Relaxed structures from a DFT study of gaseous WF5(OiPr); name: pentafluoro(isopropoxo)tungsten

They can include metastable forms and fragments. An ion may have rearranged or come apart. Learned potentials proposed many of the starting structures.

The neutral form of WF5(OiPr) (3 C, 5 F, 7 H, 1 O and 1 W atoms, singlet), relaxed in ωB97X-D3(BJ):
17
pbc="F F F"
W -0.669 1.79 -1.082
F 0.129 1.561 -2.733
F 0.88 2.617 -0.476
F -1.267 3.485 -1.544
F -1.505 2.09 0.554
F -2.237 1.108 -1.791
C 1.55 -0.637 1.046
C 0.077 -0.695 0.678
C -0.418 -2.075 0.284
O -0.138 0.195 -0.431
H 1.855 0.394 1.277
H 1.734 -1.263 1.933
H 2.169 -1.013 0.217
H -0.539 -0.283 1.495
H -1.478 -2.042 -0.006
H -0.312 -2.763 1.137
H 0.169 -2.47 -0.559

The cation of WF5(OiPr) (3 C, 5 F, 7 H, 1 O and 1 W atoms, charge +1, doublet), relaxed in ωB97X-D3(BJ):
17
pbc="F F F"
W -2.133 0.787 0.315
F -1.148 2.308 0.526
F -2.755 -0.912 0.146
F -2.339 0.687 2.112
F -3.696 1.604 -0.019
F -1.691 0.787 -1.467
C 1.463 -1.69 0.297
C 0.605 -0.588 -0.274
C 1.573 0.787 -0.511
O -0.339 -0.14 0.552
H 2.28 -1.937 -0.395
H 1.876 -1.412 1.278
H 0.826 -2.581 0.427
H 0.231 -0.726 -1.309
H 1.952 1.068 0.479
H 2.347 0.397 -1.185
H 0.95 1.56 -0.975

The anion of WF5(OiPr) (3 C, 5 F, 7 H, 1 O and 1 W atoms, charge -1, doublet), relaxed in ωB97X-D3(BJ):
17
pbc="F F F"
W -0.647 1.738 -1.149
F 0.291 1.677 -2.827
F 0.939 2.456 -0.288
F -1.195 3.515 -1.482
F -1.595 1.824 0.546
F -2.249 1.159 -2.055
C 1.513 -0.546 1.01
C 0.05 -0.656 0.591
C -0.418 -2.099 0.436
O -0.134 0.016 -0.637
H 1.806 0.513 1.058
H 1.668 -1.011 1.998
H 2.16 -1.053 0.275
H -0.582 -0.147 1.342
H -1.47 -2.125 0.114
H -0.326 -2.643 1.391
H 0.189 -2.619 -0.324

The neutral form of WF4(OiPr) (3 C, 4 F, 7 H, 1 O and 1 W atoms, doublet), relaxed in ωB97X-D3(BJ):
16
pbc="F F F"
W 0.507 0.873 2.056
F -0.687 2.087 2.749
F 0.091 -0.321 3.463
F 2.289 0.469 2.264
F 0.966 2.14 0.704
C -1.544 -0.759 -1.158
C -0.315 -0.014 -0.668
C 0.989 -0.53 -1.251
O -0.272 -0.191 0.78
H -2.454 -0.369 -0.679
H -1.46 -1.833 -0.931
H -1.645 -0.637 -2.248
H -0.414 1.064 -0.867
H 1.126 -1.594 -1.002
H 1.846 0.042 -0.865
H 0.978 -0.426 -2.347

The cation of WF4(OiPr) (3 C, 4 F, 7 H, 1 O and 1 W atoms, charge +1, singlet), relaxed in ωB97X-D3(BJ):
16
pbc="F F F"
W 0.434 0.928 2.031
F -0.797 2.091 2.696
F -0.457 -0.355 2.964
F 1.907 -0.112 2.281
F 1.587 2.335 2.019
C -1.449 -0.884 -0.829
C -0.314 0.082 -1.031
C 0.994 -0.478 -1.519
O -0.012 0.68 0.386
H -2.33 -0.396 -0.388
H -1.144 -1.746 -0.217
H -1.738 -1.259 -1.824
H -0.615 0.997 -1.559
H 1.319 -1.336 -0.911
H 1.783 0.287 -1.55
H 0.833 -0.834 -2.549

The anion of WF4(OiPr) (3 C, 4 F, 7 H, 1 O and 1 W atoms, charge -1, triplet), relaxed in ωB97X-D3(BJ):
16
pbc="F F F"
W 0.363 1.041 1.996
F 0.737 2.913 2.092
F -1.287 1.313 3.086
F 0.976 -0.245 3.271
F 2.089 0.8 0.973
C -1.113 0.054 -1.813
C -0.039 -0.063 -0.736
C 0.46 -1.493 -0.563
O -0.603 0.4 0.489
H -1.46 1.096 -1.895
H -1.981 -0.576 -1.557
H -0.723 -0.265 -2.795
H 0.822 0.575 -0.999
H -0.371 -2.152 -0.258
H 1.241 -1.519 0.212
H 0.89 -1.878 -1.504
